Relaxed point defects in Al2SSe2 (Cc)

Each is one defect in a periodic cell, named by the atoms that it adds and removes. Nearby atoms may have rearranged, and its site needn't be the most stable one. Unless it was free, the lattice is the bulk crystal's, which may come from another functional.

One S vacancy (Al20S9Se20, charge +2), relaxed in r2SCAN+rVV10:
49
Lattice="-7.765 0 -6.22 5.7668 -9.9004 -0.0306 -9.5354 -3.3001 6.3117" pbc="T T T"
Se -4.057 -6.105 -4.043
S -7.833 -6.115 -3.853
Se -9.621 -2.69 -3.895
Se -5.749 -9.411 -3.763
Se -5.745 -2.967 -3.838
Al -6.022 -7.09 -3.127
Al -7.821 -4.089 -3.077
Al -5.348 -0.868 -2.962
Al -2.276 -5.777 -2.571
S -3.414 -4.232 -1.124
S -3.83 -10.512 -0.858
S 1.863 -7.226 -0.824
Se 0.177 -3.948 -0.779
Se -11.526 -10.553 -0.693
Se 0.069 -10.643 -0.678
Se -5.764 -7.263 -0.714
Se -1.867 -7.221 -0.672
Se -13.327 -7.134 -0.666
S -9.63 -7.123 -0.673
Se -11.534 -3.925 -0.675
Se -7.64 -3.842 -0.692
Se -1.876 -0.577 -0.68
Se -7.708 -10.391 -0.614
S -15.453 -3.807 -0.483
Al -2.046 -9.559 -0.08
Al -1.86 -2.919 -0.086
Al -7.786 -6.165 0
Al -13.567 -2.827 0.02
Al -9.618 -2.623 0.035
Al -9.713 -9.161 0.097
Al 1.936 -9.22 0.051
Al -3.825 -6.102 0.115
Al -15.274 -5.911 0.052
Se -1.848 -9.278 2.335
S -5.716 -9.337 2.399
Se -7.499 -5.862 2.407
S -5.723 -2.74 2.399
Se -7.58 -12.536 2.459
S -11.396 -6.009 2.457
Se -3.705 -6.044 2.485
Se -9.451 -2.744 2.456
Se -9.688 -9.282 2.569
Al -3.887 -10.317 3.102
Al -5.688 -7.283 3.145
Al -9.498 -6.923 3.1
Al -3.917 -3.71 3.131
Al 0.014 -10.596 3.166
Al -11.392 -3.944 3.207
Al -5.842 -9.49 6.077

One S vacancy (Al20S9Se20, charge -2), loosely relaxed in r2SCAN+rVV10:
49
Lattice="-7.765 0 -6.22 5.7668 -9.9004 -0.0306 -9.5354 -3.3001 6.3117" pbc="T T T"
S -7.821 -6.053 -3.795
Se -4.015 -5.66 -3.836
Se -9.574 -2.655 -3.835
Se -5.783 -2.671 -3.777
Se -5.669 -9.302 -3.748
Al -2.26 -7.969 -3.587
Al -5.894 -6.914 -3.2
Al -0.394 -10.064 -3.144
Al -7.669 -3.985 -3.111
Se -1.925 -7.237 -0.914
Se -5.739 -7.202 -0.754
S 1.976 -7.177 -0.755
Se -11.538 -10.457 -0.661
S -3.704 -10.485 -0.746
S -9.592 -7.172 -0.683
Se -13.418 -7.098 -0.661
Se -11.458 -3.907 -0.683
Se -7.61 -3.853 -0.663
S -3.806 -3.89 -0.679
Se 0.065 -3.944 -0.749
Se -1.819 -0.541 -0.669
Se 0.13 -10.56 -0.613
Se -7.632 -10.437 -0.648
S -15.354 -3.819 -0.581
Al -1.98 -2.882 -0.05
Al -1.9 -9.442 -0.011
Al 1.967 -9.21 0.049
Al -7.77 -6.18 -0.002
Al -3.755 -5.992 -0.036
Al -9.597 -9.21 0.125
Al -15.375 -5.893 0.143
Al -13.501 -2.856 0.107
Al -9.55 -2.612 0.079
Al -13.598 -9.401 0.157
S -5.667 -9.318 2.352
Se -1.806 -9.267 2.425
Se -3.736 -6.072 2.422
Se -7.621 -6.004 2.426
Se -7.535 -12.589 2.457
Se -9.616 -9.468 2.473
S -11.419 -6.03 2.455
Se -9.443 -2.744 2.501
S -5.664 -2.731 2.457
Al 0.104 -10.559 3.144
Al -3.878 -10.301 3.14
Al -9.66 -7.168 3.107
Al -3.844 -3.74 3.102
Al -5.712 -7.288 3.153
Al -11.441 -3.98 3.207

One S vacancy (Al20S9Se20, charge +1, atomic moments summing to 0.4 μB), relaxed in r2SCAN+rVV10:
49
Lattice="-7.765 0 -6.22 5.7668 -9.9004 -0.0306 -9.5354 -3.3001 6.3117" pbc="T T T"
Se -3.991 -6.197 -4.028
Se -9.59 -2.703 -3.892
Se -5.763 -9.421 -3.792
S -7.807 -6.104 -3.817
Se -5.689 -2.853 -3.769
Al -5.964 -0.472 -3.197
Al -5.998 -7.102 -3.133
Al -7.705 -4.045 -3.114
Al -2.252 -5.695 -2.553
S -3.438 -4.216 -1.086
Se 0.065 -10.621 -0.77
S -3.811 -10.5 -0.818
S 1.875 -7.217 -0.803
Se 0.181 -3.944 -0.763
Se -11.512 -10.562 -0.691
Se -5.751 -7.272 -0.711
Se -1.861 -7.209 -0.678
S -9.615 -7.137 -0.655
Se -11.516 -3.914 -0.672
Se -7.624 -3.845 -0.694
Se -1.877 -0.575 -0.689
Se -7.696 -10.411 -0.634
Se -13.33 -7.145 -0.641
S -15.402 -3.853 -0.541
Al -1.977 -9.573 -0.087
Al -1.861 -2.905 -0.082
Al 1.895 -9.249 0.004
Al -7.77 -6.162 -0.008
Al -9.597 -2.624 0.042
Al -9.685 -9.183 0.102
Al -3.808 -6.112 0.122
Al -15.271 -5.925 0.144
Al -13.557 -2.838 0.072
Se -1.854 -9.305 2.343
Se -7.614 -12.589 2.45
S -5.711 -9.338 2.419
Se -7.477 -5.868 2.409
S -5.683 -2.757 2.375
S -11.39 -6.093 2.483
Se -3.686 -6.056 2.496
Se -9.511 -2.792 2.463
Se -9.662 -9.298 2.578
Al 0.017 -10.615 3.147
Al -3.891 -10.357 3.097
Al -9.461 -6.941 3.114
Al -3.884 -3.715 3.14
Al -5.67 -7.286 3.169
Al -11.499 -4 3.198
Al -5.823 -9.497 6.094

One S vacancy (Al20S9Se20, charge -1, atomic moments summing to 0.4 μB), relaxed in r2SCAN+rVV10:
49
Lattice="-7.765 0 -6.22 5.7668 -9.9004 -0.0306 -9.5354 -3.3001 6.3117" pbc="T T T"
Se -5.71 -9.33 -3.79
S -7.74 -6.027 -3.836
Se -3.85 -5.905 -3.838
Se -9.589 -2.658 -3.836
Se -5.79 -2.65 -3.776
Al -1.986 -7.786 -3.347
Al -0.35 -10.064 -3.187
Al -5.873 -6.962 -3.181
Al -7.683 -3.972 -3.097
S -3.745 -10.473 -0.755
Se -1.894 -7.212 -0.824
S 1.956 -7.16 -0.771
Se -11.519 -10.493 -0.653
Se 0.077 -10.54 -0.71
Se -7.62 -10.431 -0.653
S -9.59 -7.172 -0.685
Se -5.738 -7.216 -0.744
Se -11.482 -3.907 -0.69
S -3.824 -3.883 -0.711
Se 0.047 -3.926 -0.747
Se -7.625 -3.844 -0.662
Se -1.855 -0.535 -0.674
Se -13.424 -7.107 -0.634
S -15.384 -3.81 -0.586
Al -1.945 -9.463 0.007
Al 1.924 -9.203 0.006
Al -7.773 -6.173 0.001
Al -3.792 -5.962 -0.022
Al -2.007 -2.876 -0.046
Al -13.581 -9.426 0.103
Al -9.592 -9.213 0.103
Al -15.389 -5.885 0.132
Al -13.522 -2.855 0.079
Al -9.577 -2.608 0.069
Se -7.57 -12.584 2.444
S -5.659 -9.326 2.383
Se -1.815 -9.273 2.428
Se -3.737 -6.068 2.423
S -11.448 -6.042 2.448
Se -7.614 -6 2.43
S -5.685 -2.731 2.426
Se -9.548 -9.436 2.48
Se -9.48 -2.762 2.492
Al 0.088 -10.579 3.149
Al -3.875 -10.331 3.145
Al -9.665 -7.117 3.124
Al -3.868 -3.734 3.097
Al -5.709 -7.29 3.168
Al -11.472 -3.994 3.207

One Se vacancy (Al20S10Se19, charge +2), relaxed in r2SCAN+rVV10:
49
Lattice="-7.765 0 -6.22 5.7668 -9.9004 -0.0306 -9.5354 -3.3001 6.3117" pbc="T T T"
S -1.79 -9.18 -4.069
Se -5.631 -9.368 -3.866
S -7.672 -6.167 -3.901
Se -9.558 -2.759 -3.855
Se -3.837 -5.863 -3.814
Se -5.893 -2.636 -3.661
Al -1.967 -7.238 -3.103
Al -5.828 -7.043 -3.134
Al -7.689 -4.152 -3.111
Al -7.135 -0.801 -2.563
S -3.321 -10.591 -1.114
Al -13.673 -2.858 -1.134
S 1.985 -7.121 -0.864
Se -7.601 -10.423 -0.663
Se -5.709 -7.296 -0.717
Se -1.872 -7.057 -0.685
Se -7.632 -3.959 -0.677
Se 0.041 -3.956 -0.729
Se -11.53 -3.949 -0.678
Se -11.538 -10.513 -0.643
Se 0.054 -10.505 -0.594
S -9.634 -7.196 -0.645
Se -13.434 -7.058 -0.56
S -15.549 -3.819 -0.604
S -3.942 -3.804 -0.596
Se -1.794 -0.53 -0.599
Al 1.964 -9.137 -0.081
Al -2.02 -2.911 -0.075
Al -9.568 -2.679 -0.081
Al -7.775 -6.277 0.021
Al -3.884 -5.902 0.041
Al -13.572 -9.401 0.079
Al -1.89 -9.321 0.125
Al -9.609 -9.246 0.098
Al -15.437 -5.864 0.174
S -5.689 -9.287 2.363
Se -7.595 -5.962 2.436
Se -9.437 -2.577 2.354
Se -9.451 -9.428 2.506
Se -1.858 -9.146 2.497
Se -3.734 -6.12 2.458
S -11.376 -5.976 2.491
S -5.732 -2.728 2.744
Al 0.114 -10.384 3.136
Al -9.596 -7.121 3.139
Al -3.776 -3.829 3.105
Al -3.918 -10.215 3.202
Al -5.738 -7.271 3.228
Al -10.8 -4.152 3.45

One Se vacancy (Al20S10Se19, charge -2), loosely relaxed in r2SCAN+rVV10:
49
Lattice="-7.765 0 -6.22 5.7668 -9.9004 -0.0306 -9.5354 -3.3001 6.3117" pbc="T T T"
S -1.37 -9.312 -3.869
Se -3.751 -6.08 -3.862
Se -5.652 -2.685 -3.873
S -7.606 -5.924 -3.822
Se -9.592 -2.693 -3.774
Se -5.775 -9.354 -3.707
Al -4.988 -0.204 -3.489
Al -1.792 -7.338 -3.111
Al -5.85 -7.017 -3.121
Al -7.603 -3.86 -3.049
Se 0.1 -10.511 -0.818
S 1.974 -7.272 -0.756
Se -11.492 -10.515 -0.711
S -3.81 -10.47 -0.716
Se -5.742 -7.198 -0.7
Se -1.875 -7.183 -0.683
S -9.6 -7.148 -0.745
Se 0.005 -3.989 -0.746
Se -11.632 -3.88 -0.659
S -3.802 -3.884 -0.717
Se -7.73 -10.539 -0.611
Se -13.453 -7.184 -0.639
Se -7.695 -3.784 -0.612
Se -1.785 -0.553 -0.507
Al -1.923 -9.558 -0.065
Al -13.546 -9.511 0.023
Al -9.599 -9.19 0.044
Al -7.807 -6.13 -0.023
Al -3.818 -5.926 0.046
Al -1.999 -2.877 0.028
Al 1.931 -9.316 0.076
Al -15.434 -5.899 0.058
Al -9.753 -2.615 0.095
Al -13.884 -3.006 0.291
S -5.624 -2.7 2.311
S -5.742 -9.299 2.377
Se -1.866 -9.342 2.384
Se -7.624 -5.936 2.387
Se -9.483 -9.248 2.469
Se -3.757 -6.066 2.466
S -11.514 -5.95 2.487
Se -9.889 -2.758 2.5
Al -3.955 -10.352 3.078
Al 0.017 -10.627 3.203
Al -5.757 -7.268 3.168
Al -9.708 -6.924 3.161
Al -3.902 -3.727 3.186
Al -12.005 -3.95 3.41
S -7.604 -4.024 5.185

One Se vacancy (Al20S10Se19, charge +1, atomic moments summing to 0.4 μB), loosely relaxed in r2SCAN+rVV10:
49
Lattice="-7.765 0 -6.22 5.7668 -9.9004 -0.0306 -9.5354 -3.3001 6.3117" pbc="T T T"
S -1.754 -9.155 -4.08
Se -5.658 -9.365 -3.861
S -7.679 -6.16 -3.89
Se -9.562 -2.762 -3.854
Se -3.845 -5.865 -3.823
Se -5.902 -2.626 -3.67
Al -1.96 -7.219 -3.11
Al -5.834 -7.047 -3.139
Al -7.693 -4.142 -3.111
Al -7.151 -0.79 -2.576
S -3.326 -10.574 -1.146
Al -13.663 -2.863 -1.104
S 1.958 -7.126 -0.833
Se -11.546 -10.506 -0.663
Se -7.624 -10.417 -0.65
Se -5.708 -7.287 -0.721
S -9.623 -7.202 -0.677
Se -1.885 -7.055 -0.688
Se -11.522 -3.95 -0.665
Se -7.639 -3.957 -0.686
Se 0.011 -3.992 -0.702
Se 0.039 -10.503 -0.605
Se -13.457 -7.064 -0.571
S -15.547 -3.83 -0.623
S -3.955 -3.801 -0.583
Se -1.822 -0.53 -0.6
Al 1.983 -9.171 -0.098
Al -2.034 -2.866 -0.091
Al -9.566 -2.649 -0.072
Al -7.778 -6.274 0.02
Al -3.889 -5.893 0.049
Al -13.582 -9.409 0.066
Al -1.895 -9.325 0.12
Al -9.633 -9.237 0.109
Al -15.471 -5.877 0.161
Se -9.42 -2.543 2.301
S -5.698 -9.292 2.36
Se -7.611 -5.982 2.421
Se -9.462 -9.387 2.513
Se -1.864 -9.121 2.491
Se -3.745 -6.113 2.464
S -11.445 -5.946 2.476
S -5.723 -2.721 2.768
Al -9.682 -7.061 3.15
Al -3.769 -3.821 3.129
Al 0.094 -10.374 3.151
Al -3.92 -10.244 3.162
Al -5.755 -7.276 3.214
Al -10.313 -4.405 3.598

One Al vacancy (Al19S10Se20, charge -3), relaxed in r2SCAN+rVV10:
49
Lattice="-7.765 0 -6.22 5.7668 -9.9004 -0.0306 -9.5354 -3.3001 6.3117" pbc="T T T"
S -7.644 -6.056 -3.855
Se -3.84 -5.985 -3.821
Se -9.608 -2.767 -3.805
Se -5.767 -2.777 -3.779
Se -5.765 -9.409 -3.743
S -1.958 -9.354 -3.702
Al -1.916 -7.247 -3.108
Al -5.871 -7.072 -3.099
Al -5.847 -0.444 -3.123
Al -7.713 -4.055 -2.944
Se -7.689 -10.456 -0.66
Se 0.069 -10.487 -0.726
Se -5.733 -7.249 -0.68
S 1.963 -7.171 -0.667
Se -1.808 -6.997 -0.687
S -3.839 -3.856 -0.723
Se 0.042 -3.896 -0.733
Se -11.483 -3.84 -0.669
Se -1.864 -0.551 -0.651
Se -11.48 -10.508 -0.635
S -9.575 -7.152 -0.637
Se -13.415 -7.143 -0.637
S -15.444 -3.843 -0.555
Se -7.716 -3.805 -0.646
S -3.792 -10.338 -0.438
Al -13.452 -9.5 0.032
Al -1.931 -9.328 -0.034
Al -7.772 -6.051 -0.034
Al -3.86 -5.901 0.036
Al -13.514 -2.937 -0.029
Al -2.026 -2.87 0.011
Al -9.674 -9.224 0.068
Al 1.974 -9.228 0.051
Al -15.359 -5.907 0.116
Al -3.968 -10.516 1.794
S -5.673 -2.723 2.347
Se -7.596 -12.603 2.407
Se -1.881 -9.257 2.392
Se -3.764 -6.078 2.447
Se -7.563 -5.984 2.44
S -5.785 -9.435 2.512
Se -9.476 -9.345 2.511
S -11.48 -6.029 2.542
Se -9.438 -2.827 2.54
Al -5.699 -7.364 3.146
Al -9.63 -7.002 3.143
Al -0.047 -10.612 3.153
Al -11.371 -3.909 3.172
Al -3.942 -3.735 3.247

One Al vacancy (Al19S10Se20, charge -2, atomic moments summing to 0.6 μB), relaxed in r2SCAN+rVV10:
49
Lattice="-7.765 0 -6.22 5.7668 -9.9004 -0.0306 -9.5354 -3.3001 6.3117" pbc="T T T"
Se -3.837 -5.994 -3.888
Se -5.753 -9.398 -3.754
S -7.657 -6.038 -3.838
Se -5.752 -2.794 -3.767
Se -9.605 -2.74 -3.78
S -1.958 -9.367 -3.704
Al -1.931 -7.255 -3.125
Al -5.869 -7.055 -3.117
Al -5.848 -0.458 -3.124
Al -7.717 -4.039 -2.923
Se -7.678 -10.468 -0.668
Se 0.064 -10.52 -0.727
Se -5.721 -7.263 -0.694
S -9.582 -7.181 -0.683
S 1.927 -7.177 -0.697
Se -1.824 -7.008 -0.708
Se 0.037 -3.916 -0.742
S -3.821 -3.847 -0.744
Se -11.481 -10.63 -0.635
Se -13.401 -7.142 -0.633
S -15.443 -3.865 -0.552
Se -11.477 -3.862 -0.644
Se -7.691 -3.826 -0.601
Se -1.874 -0.555 -0.64
S -3.793 -10.372 -0.391
Al -7.777 -6.096 -0.051
Al -9.668 -9.252 0.017
Al -1.921 -9.333 -0.045
Al 1.945 -9.226 0.046
Al -3.864 -5.89 0.025
Al -13.514 -2.948 -0.033
Al -2.017 -2.886 0.034
Al -15.364 -5.933 0.128
Al -3.964 -10.389 1.826
Se -7.604 -12.581 2.407
Se -1.856 -9.223 2.394
Se -3.75 -6.061 2.439
Se -7.583 -5.984 2.419
S -5.674 -2.729 2.367
Se -9.5 -9.347 2.462
S -11.428 -5.971 2.455
S -5.788 -9.411 2.608
Se -9.419 -2.716 2.715
Al -0.02 -10.604 3.14
Al -9.636 -7.013 3.139
Al -5.695 -7.305 3.151
Al -11.434 -3.911 3.222
Al -3.928 -3.726 3.261
Al -5.71 -9.515 6.164

One interstitial S atom (Al20S11Se20, charge -2), loosely relaxed in r2SCAN+rVV10:
51
Lattice="-7.765 0 -6.22 5.7668 -9.9004 -0.0306 -9.5354 -3.3001 6.3117" pbc="T T T"
S -7.611 -5.994 -3.95
Se -9.506 -2.582 -3.965
S -1.812 -9.319 -3.898
Se -5.731 -9.359 -3.793
Se -3.844 -6.07 -3.849
Se -5.732 -2.805 -3.753
Al -5.772 -0.455 -3.196
Al -1.893 -7.277 -3.14
Al -7.776 -3.982 -3.107
Al -5.926 -7.04 -3.021
S -2.393 -3.131 -2.592
S -9.207 -7.406 -1.106
Se -11.456 -3.721 -1.085
Se 0.115 -10.484 -0.786
S -3.8 -10.356 -0.758
S 1.983 -7.156 -0.79
Se -1.766 -0.435 -0.751
Se -11.454 -10.531 -0.705
Se -1.835 -7.088 -0.722
Se 0.18 -3.987 -0.735
Se -7.677 -3.784 -0.688
Se -7.604 -10.492 -0.631
Se -5.857 -7.068 -0.64
S -15.351 -3.928 -0.627
Se -13.267 -7.142 -0.54
Al -1.936 -2.839 -0.313
Al -1.95 -9.448 -0.072
Al -13.465 -2.955 -0.107
Al -13.507 -9.478 0.029
Al -9.553 -9.226 0.018
Al 2.037 -9.203 -0.025
S -3.97 -3.832 0.044
Al -9.648 -2.542 -0.029
Al -3.871 -6.058 0.126
Al -15.305 -5.976 0.134
Al -8.267 -5.942 0.272
S -10.365 -5.639 1.308
Se -7.434 -12.79 2.302
Se -1.8 -9.254 2.34
Se -9.512 -9.29 2.433
S -5.676 -9.329 2.447
Se -9.511 -2.695 2.405
Se -3.617 -6.152 2.529
Al -3.894 -3.689 2.462
S -5.887 -2.707 2.475
Se -7.485 -6.038 2.574
Al -11.336 -4.319 3.02
Al -3.85 -10.325 3.08
Al -9.77 -6.937 3.11
Al 0.066 -10.576 3.164
Al -5.603 -7.301 3.24

One interstitial S atom (Al20S11Se20, charge -1, atomic moments summing to 0.7 μB), loosely relaxed in r2SCAN+rVV10:
51
Lattice="-7.765 0 -6.22 5.7668 -9.9004 -0.0306 -9.5354 -3.3001 6.3117" pbc="T T T"
Se -9.504 -2.57 -3.983
S -1.843 -9.338 -3.899
S -7.681 -6.018 -3.892
Se -5.721 -9.36 -3.793
Se -3.85 -6.045 -3.828
Se -5.708 -2.804 -3.752
Al -5.796 -0.452 -3.185
Al -1.918 -7.303 -3.132
Al -5.935 -7.039 -3.062
Al -7.762 -3.967 -3.121
S -2.29 -3.081 -2.657
Se -11.462 -3.724 -1.077
S -9.414 -7.305 -0.965
Se 0.099 -10.475 -0.773
S 1.955 -7.136 -0.761
Se -1.785 -0.417 -0.759
Se -11.48 -10.56 -0.686
Se -7.603 -10.446 -0.653
S -3.815 -10.352 -0.72
Se -1.863 -7.091 -0.714
Se 0.203 -4.004 -0.725
Se -7.651 -3.756 -0.703
Se -5.892 -7.091 -0.65
S -15.357 -3.915 -0.636
Se -13.255 -7.14 -0.523
Al -1.892 -2.822 -0.325
Al -13.475 -2.931 -0.118
Al -13.523 -9.473 0.044
Al -1.963 -9.441 -0.045
Al -9.585 -9.27 0.037
Al 2.019 -9.192 -0.022
S -3.939 -3.83 -0.041
Al -9.644 -2.554 -0.041
Al -3.887 -6.052 0.114
Al -15.293 -5.96 0.133
Al -8.061 -5.952 0.243
S -10.297 -5.708 1.23
Se -7.467 -12.752 2.295
Se -9.5 -9.346 2.444
Se -1.825 -9.274 2.392
Al -3.88 -3.686 2.406
Se -9.485 -2.758 2.399
S -5.68 -9.344 2.456
Se -3.629 -6.14 2.506
S -5.872 -2.716 2.46
Se -7.454 -6.028 2.594
Al -11.37 -4.239 3.021
Al 0.077 -10.581 3.143
Al -3.876 -10.373 3.102
Al -9.684 -6.999 3.095
Al -5.586 -7.321 3.27

One interstitial S atom (Al20S11Se20, charge -3, atomic moments summing to 0.4 μB), loosely relaxed in r2SCAN+rVV10:
51
Lattice="-7.765 0 -6.22 5.7668 -9.9004 -0.0306 -9.5354 -3.3001 6.3117" pbc="T T T"
Se -9.51 -2.575 -3.979
S -1.723 -9.282 -3.905
Se -3.854 -6.125 -3.88
S -7.614 -5.983 -3.943
Se -5.742 -2.801 -3.758
Se -5.767 -9.351 -3.744
Al -5.704 -0.45 -3.183
Al -1.852 -7.239 -3.148
Al -7.786 -3.963 -3.116
Al -5.94 -7.037 -3.002
S -2.503 -3.246 -2.608
S -9.13 -7.461 -1.147
Se -11.453 -3.674 -1.108
Se 0.114 -10.489 -0.773
S -3.777 -10.329 -0.814
S 1.961 -7.192 -0.781
Se -11.455 -10.53 -0.73
Se -1.838 -7.068 -0.722
Se 0.162 -4.01 -0.712
Se -7.69 -3.798 -0.702
Se -1.768 -0.449 -0.712
Se -7.631 -10.523 -0.584
Se -13.302 -7.167 -0.559
Se -5.85 -7.049 -0.628
S -15.324 -3.936 -0.633
Al -1.966 -2.852 -0.377
Al -1.942 -9.431 -0.082
Al -9.632 -2.506 -0.052
Al -13.522 -9.506 0.003
Al -9.566 -9.222 0.046
Al 2.049 -9.233 0.018
Al -13.447 -2.986 -0.038
Al -15.332 -5.984 0.126
Al -3.872 -6.036 0.141
S -3.998 -3.818 0.079
Al -8.327 -5.95 0.275
S -10.443 -5.709 1.192
Se -7.324 -12.895 2.341
Se -1.811 -9.229 2.331
Se -9.47 -2.668 2.343
S -5.69 -9.328 2.442
Se -9.529 -9.185 2.449
Se -3.626 -6.141 2.545
Se -7.478 -5.996 2.549
Al -3.901 -3.661 2.485
S -5.893 -2.67 2.466
Al -3.853 -10.33 3.043
Al -11.148 -4.464 3.097
Al 0.036 -10.561 3.209
Al -5.63 -7.289 3.215
Al -9.807 -6.757 3.167

One interstitial Se atom (Al20S10Se21, charge -2), relaxed in r2SCAN+rVV10:
51
Lattice="-7.765 0 -6.22 5.7668 -9.9004 -0.0306 -9.5354 -3.3001 6.3117" pbc="T T T"
S -1.829 -9.308 -3.875
S -7.613 -5.966 -3.924
Se -9.507 -2.558 -3.938
Se -5.736 -9.337 -3.762
Se -3.846 -6.047 -3.825
Se -5.723 -2.778 -3.739
Al -5.783 -0.431 -3.171
Al -1.898 -7.265 -3.12
Al -7.767 -3.949 -3.089
Al -5.928 -7.018 -3.008
S -2.405 -3.114 -2.537
S -9.155 -7.419 -1.108
Se -11.467 -3.654 -1.091
Se 0.12 -10.468 -0.763
S 1.979 -7.137 -0.763
Se -11.452 -10.506 -0.681
S -3.789 -10.359 -0.732
Se -1.841 -7.077 -0.7
Se 0.178 -3.97 -0.702
Se -7.653 -3.76 -0.677
Se -1.765 -0.412 -0.709
Se -7.602 -10.478 -0.599
Se -5.833 -7.062 -0.616
S -15.35 -3.906 -0.616
Se -13.291 -7.133 -0.531
Al -1.94 -2.822 -0.274
Al -13.471 -2.933 -0.069
Al -1.948 -9.44 -0.046
Al -9.546 -9.212 0.048
Al 2.033 -9.182 0.005
Al -9.634 -2.545 0.01
Al -13.508 -9.462 0.053
S -3.976 -3.813 0.084
Al -8.132 -5.97 0.237
Al -3.854 -6.032 0.173
Al -15.308 -5.949 0.151
Se -10.434 -5.643 1.23
Se -7.452 -12.748 2.339
Se -1.8 -9.225 2.359
Se -9.51 -2.677 2.443
Se -9.509 -9.288 2.466
S -5.665 -9.307 2.457
Al -3.904 -3.658 2.496
S -5.898 -2.672 2.482
Se -3.614 -6.126 2.571
Se -7.488 -6.022 2.586
Al -3.844 -10.305 3.101
Al -11.366 -4.284 3.083
Al 0.056 -10.552 3.197
Al -9.779 -6.938 3.155
Al -5.608 -7.28 3.255

One interstitial Se atom (Al20S10Se21, charge -1, atomic moments summing to 0.7 μB), loosely relaxed in r2SCAN+rVV10:
51
Lattice="-7.765 0 -6.22 5.7668 -9.9004 -0.0306 -9.5354 -3.3001 6.3117" pbc="T T T"
S -1.852 -9.324 -3.877
S -7.654 -5.982 -3.892
Se -9.496 -2.55 -3.93
Se -5.722 -9.34 -3.764
Se -3.845 -6.026 -3.816
Se -5.702 -2.777 -3.725
Al -5.802 -0.427 -3.157
Al -1.917 -7.286 -3.117
Al -7.749 -3.952 -3.082
Al -5.93 -7.017 -3.035
S -2.295 -3.055 -2.599
S -9.305 -7.342 -1.032
Se -11.441 -3.712 -1.048
S 1.964 -7.131 -0.757
Se -11.467 -10.519 -0.673
Se 0.108 -10.47 -0.75
S -3.802 -10.351 -0.714
Se -1.844 -7.084 -0.699
Se 0.203 -4.001 -0.669
Se -7.648 -3.759 -0.66
Se -1.77 -0.384 -0.703
Se -7.595 -10.457 -0.63
Se -5.851 -7.072 -0.629
S -15.344 -3.905 -0.615
Se -13.294 -7.14 -0.545
Al -1.867 -2.789 -0.262
Al -13.468 -2.924 -0.073
Al -1.955 -9.436 -0.031
Al -9.562 -9.235 0.044
Al 2.013 -9.174 0.014
S -3.911 -3.806 -0.02
Al -9.627 -2.534 0.016
Al -13.52 -9.464 0.059
Al -3.856 -6.032 0.133
Al -8.066 -5.98 0.225
Al -15.291 -5.944 0.164
Se -10.544 -5.698 1.218
Se -7.488 -12.696 2.341
S -5.678 -9.314 2.446
Se -1.807 -9.237 2.387
Al -3.872 -3.669 2.433
Se -9.496 -9.339 2.46
Se -3.64 -6.118 2.533
Se -9.497 -2.694 2.453
S -5.863 -2.7 2.487
Se -7.513 -6.006 2.587
Al -3.86 -10.309 3.115
Al -11.395 -4.163 3.103
Al 0.071 -10.56 3.168
Al -9.686 -7.02 3.179
Al -5.622 -7.292 3.254

One interstitial Se atom (Al20S10Se21, charge -3, atomic moments summing to 0.4 μB), loosely relaxed in r2SCAN+rVV10:
51
Lattice="-7.765 0 -6.22 5.7668 -9.9004 -0.0306 -9.5354 -3.3001 6.3117" pbc="T T T"
Se -9.513 -2.555 -3.955
S -1.739 -9.27 -3.873
Se -3.854 -6.102 -3.857
S -7.609 -5.958 -3.917
Se -5.769 -9.332 -3.714
Se -5.736 -2.773 -3.743
Al -5.71 -0.425 -3.156
Al -1.854 -7.222 -3.125
Al -7.778 -3.933 -3.099
Al -5.938 -7.019 -2.983
S -2.51 -3.235 -2.553
S -9.061 -7.479 -1.157
Se -11.464 -3.598 -1.115
S -3.769 -10.327 -0.785
S 1.956 -7.18 -0.754
Se -11.454 -10.497 -0.704
Se 0.116 -10.475 -0.749
Se -1.838 -7.054 -0.698
Se 0.159 -3.993 -0.678
Se -7.666 -3.768 -0.691
Se -1.764 -0.428 -0.673
Se -7.636 -10.511 -0.551
Se -13.333 -7.161 -0.554
Se -5.826 -7.036 -0.6
S -15.326 -3.913 -0.616
Al -1.968 -2.834 -0.331
Al -1.94 -9.419 -0.058
Al -13.528 -9.492 0.026
Al 2.044 -9.219 0.048
Al -13.453 -2.966 -0.003
Al -9.62 -2.505 -0.014
Al -9.559 -9.198 0.077
Al -15.339 -5.958 0.145
S -4.008 -3.799 0.112
Al -8.209 -5.964 0.245
Al -3.853 -6.011 0.185
Se -10.51 -5.72 1.11
Se -7.335 -12.859 2.376
Se -1.812 -9.203 2.351
Se -9.474 -2.651 2.381
S -5.688 -9.311 2.455
Se -9.522 -9.18 2.484
Al -3.916 -3.631 2.507
S -5.906 -2.636 2.474
Se -3.621 -6.114 2.586
Se -7.478 -5.978 2.561
Al -3.85 -10.308 3.063
Al 0.028 -10.536 3.243
Al -5.633 -7.271 3.227
Al -9.812 -6.747 3.211
Al -11.171 -4.441 3.154
